Relaxed structures: Fm-3m Pb(100) on Cmcm ZrGe2(010)

5 cells of Pb(100) on 4 of ZrGe2(010), with [031] along [001]; the film is strained by −2.9% and −4.1% in the plane and +6.2% along its normal. The learned potential PET-MAD placed the film on the substrate, for up to three pairs of terminations. DFT then relaxed up to 6 Å on each side of the interface, with the rest of the substrate held and the rest of the film rigid, and the same atoms of each slab alone.

The interface (Ge32Pb25Zr16), relaxed in r2SCAN+rVV10:
73
Lattice="7.5247 0 0 0 7.62 0 0 0 40.32" pbc="T T F"
Ge 2.821 1.904 6.98
Ge 6.583 1.904 6.98
Ge 2.821 5.714 6.98
Ge 6.583 5.714 6.98
Zr 0.938 -0.001 7.657
Zr 4.7 -0.001 7.657
Zr 0.938 3.809 7.657
Zr 4.7 3.809 7.657
Ge 2.824 0 9.82
Ge 6.586 0 9.82
Ge 0.943 1.905 9.806
Ge 4.705 1.905 9.806
Ge 2.824 3.81 9.82
Ge 6.586 3.81 9.82
Ge 0.943 5.715 9.806
Ge 4.705 5.715 9.806
Zr 2.822 1.905 12.013
Zr 6.584 1.905 12.013
Zr 2.822 5.715 12.013
Zr 6.584 5.715 12.013
Ge 0.941 0 12.739
Ge 4.703 0 12.739
Ge 0.941 3.81 12.739
Ge 4.703 3.81 12.739
Ge 2.822 0 14.486
Ge 6.584 0 14.486
Ge 2.822 3.81 14.486
Ge 6.584 3.81 14.486
Zr 0.941 1.905 15.212
Zr 4.703 1.905 15.212
Zr 0.941 5.715 15.212
Zr 4.703 5.715 15.212
Ge 0.947 -0.001 17.417
Ge 4.697 0.002 17.416
Ge 2.821 1.901 17.427
Ge 6.587 1.902 17.419
Ge 0.945 3.815 17.41
Ge 4.699 3.806 17.409
Ge 2.823 5.722 17.427
Ge 6.582 5.719 17.418
Zr 2.822 0.002 19.591
Zr 6.586 0 19.573
Zr 2.824 3.812 19.575
Zr 6.583 3.812 19.594
Ge 4.759 1.924 20.406
Ge 0.92 1.957 20.412
Ge 0.889 5.694 20.417
Ge 4.721 5.671 20.401
Pb 0.589 0.095 22.592
Pb 2.924 2.287 22.591
Pb 2.739 5.335 22.601
Pb 5.072 7.527 22.588
Pb 6.631 3.804 22.735
Pb 5.942 1.567 25.42
Pb 1.303 3.152 25.424
Pb 4.392 4.491 25.431
Pb 7.281 6.076 25.439
Pb 2.852 0.015 25.536
Pb 0.594 0.774 27.912
Pb 3.603 2.298 27.912
Pb 6.613 3.822 27.912
Pb 2.099 5.346 27.912
Pb 5.108 6.87 27.912
Pb 2.85 0.009 30.653
Pb 5.86 1.533 30.653
Pb 1.345 3.057 30.653
Pb 4.355 4.581 30.653
Pb 7.365 6.105 30.653
Pb 0.593 0.771 33.178
Pb 3.603 2.295 33.178
Pb 6.613 3.819 33.178
Pb 2.098 5.343 33.178
Pb 5.108 6.867 33.178

The strained slab of Fm-3m Pb(100) alone (Pb25), relaxed in r2SCAN+rVV10:
25
Lattice="7.5247 0 0 0 7.62 0 0 0 24" pbc="T T F"
Pb 0.597 0.78 6.963
Pb 3.607 2.305 6.963
Pb 6.616 3.829 6.963
Pb 2.102 5.35 6.963
Pb 5.112 6.877 6.963
Pb 2.855 0.018 9.382
Pb 5.864 1.543 9.383
Pb 1.349 3.066 9.383
Pb 4.36 4.59 9.383
Pb 7.37 6.114 9.384
Pb 0.598 0.78 11.99
Pb 3.608 2.304 11.99
Pb 6.617 3.828 11.99
Pb 2.103 5.352 11.99
Pb 5.113 6.876 11.99
Pb 2.854 0.015 14.731
Pb 5.864 1.539 14.731
Pb 1.349 3.063 14.731
Pb 4.359 4.587 14.731
Pb 7.369 6.111 14.731
Pb 0.597 0.777 17.255
Pb 3.607 2.301 17.255
Pb 6.617 3.825 17.255
Pb 2.103 5.349 17.255
Pb 5.112 6.873 17.255

The interface (Ge32Pb25Zr16), relaxed in r2SCAN+rVV10:
73
Lattice="7.5247 0 0 0 7.62 0 0 0 40.32" pbc="T T F"
Ge 0.939 1.903 7.131
Ge 4.702 1.903 7.131
Ge 0.939 5.713 7.131
Ge 4.702 5.713 7.131
Ge 2.824 0.004 7.155
Ge 6.586 0.004 7.155
Ge 2.824 3.814 7.155
Ge 6.586 3.814 7.155
Zr 2.82 1.9 9.443
Zr 6.582 1.9 9.443
Zr 2.82 5.71 9.443
Zr 6.582 5.71 9.443
Ge 0.939 3.805 9.931
Ge 4.701 3.805 9.931
Ge 0.939 7.615 9.931
Ge 4.701 7.615 9.931
Ge 2.822 0 11.784
Ge 6.584 0 11.784
Ge 2.822 3.81 11.784
Ge 6.584 3.81 11.784
Zr 0.941 1.905 12.509
Zr 4.703 1.905 12.509
Zr 0.941 5.715 12.509
Zr 4.703 5.715 12.509
Ge 0.941 0 14.688
Ge 4.703 0 14.688
Ge 2.822 1.905 14.698
Ge 6.584 1.905 14.698
Ge 0.941 3.81 14.688
Ge 4.703 3.81 14.688
Ge 2.822 5.715 14.698
Ge 6.584 5.715 14.698
Zr 6.583 0.075 16.867
Zr 6.583 3.736 16.868
Zr 2.825 3.91 16.875
Zr 2.819 7.521 16.875
Ge 1.071 1.907 17.709
Ge 4.57 1.904 17.712
Ge 0.819 5.723 17.762
Ge 4.825 5.709 17.766
Ge 6.584 1.905 19.256
Ge 2.822 5.716 19.405
Zr 0.949 0.015 19.922
Zr 0.92 3.816 19.91
Zr 4.694 3.796 19.929
Zr 4.723 7.616 19.916
Ge 2.821 1.907 20.093
Ge 6.584 5.716 20.142
Pb 6.594 1.918 22.135
Pb 3.381 0.414 22.763
Pb 2.268 3.446 22.754
Pb 5.046 5.191 22.755
Pb 0.582 6.291 22.761
Pb 2.804 5.749 25.22
Pb 1.266 1.222 25.268
Pb 4.351 2.652 25.267
Pb 7.284 4.177 25.259
Pb 5.855 7.313 25.262
Pb 3.563 0.41 27.705
Pb 6.573 1.934 27.705
Pb 2.058 3.458 27.705
Pb 5.068 4.982 27.705
Pb 0.553 6.506 27.705
Pb 1.305 1.169 30.446
Pb 4.314 2.693 30.446
Pb 7.324 4.217 30.446
Pb 2.81 5.741 30.446
Pb 5.819 7.265 30.446
Pb 3.563 0.407 32.97
Pb 6.573 1.931 32.97
Pb 2.058 3.455 32.97
Pb 5.068 4.979 32.97
Pb 0.553 6.503 32.97

The interface (Ge32Pb25Zr16), relaxed in r2SCAN+rVV10:
73
Lattice="7.5247 0 0 0 7.62 0 0 0 40.32" pbc="T T F"
Ge 0.941 1.902 7.162
Ge 4.703 1.902 7.162
Ge 0.941 5.712 7.162
Ge 4.703 5.712 7.162
Zr 2.82 3.808 7.258
Zr 6.582 3.808 7.258
Zr 2.82 7.618 7.258
Zr 6.582 7.618 7.258
Ge 2.82 1.903 9.284
Ge 6.582 1.903 9.284
Ge 2.82 5.713 9.284
Ge 6.582 5.713 9.284
Zr 0.94 3.807 10.087
Zr 4.702 3.807 10.087
Zr 0.94 7.617 10.087
Zr 4.702 7.617 10.087
Ge 2.822 0 12.249
Ge 6.584 0 12.249
Ge 0.941 1.905 12.239
Ge 4.703 1.905 12.239
Ge 2.822 3.81 12.249
Ge 6.584 3.81 12.249
Ge 0.941 5.715 12.239
Ge 4.703 5.715 12.239
Zr 2.822 1.905 14.427
Zr 6.584 1.905 14.427
Zr 2.822 5.715 14.427
Zr 6.584 5.715 14.427
Ge 0.941 0 15.153
Ge 4.703 0 15.153
Ge 0.941 3.81 15.153
Ge 4.703 3.81 15.153
Ge 2.822 0 16.908
Ge 6.583 0.001 16.888
Ge 2.822 3.81 16.901
Ge 6.584 3.809 16.905
Zr 0.939 1.906 17.607
Zr 4.706 1.905 17.613
Zr 0.936 5.716 17.604
Zr 4.704 5.714 17.604
Ge 0.931 0.013 19.844
Ge 2.839 1.848 19.848
Ge 0.886 3.798 19.786
Ge 4.745 3.829 19.808
Ge 2.802 5.773 19.838
Ge 4.713 7.607 19.84
Ge 6.572 1.915 19.886
Ge 6.593 5.712 19.885
Pb 2.767 3.814 22.122
Pb 4.298 0.568 22.697
Pb 7.107 2.25 22.739
Pb 5.96 5.329 22.721
Pb 1.25 7.031 22.709
Pb 2.04 1.546 25.329
Pb 4.987 3.058 25.342
Pb 0.536 4.54 25.339
Pb 3.485 6.052 25.331
Pb 6.519 7.605 25.355
Pb 4.267 0.752 27.756
Pb 7.277 2.276 27.756
Pb 2.762 3.8 27.756
Pb 5.772 5.324 27.756
Pb 1.257 6.848 27.756
Pb 2.009 1.511 30.497
Pb 5.019 3.035 30.497
Pb 0.504 4.559 30.497
Pb 3.514 6.083 30.497
Pb 6.524 7.607 30.497
Pb 4.267 0.749 33.021
Pb 7.277 2.273 33.021
Pb 2.762 3.797 33.021
Pb 5.772 5.321 33.021
Pb 1.257 6.845 33.021
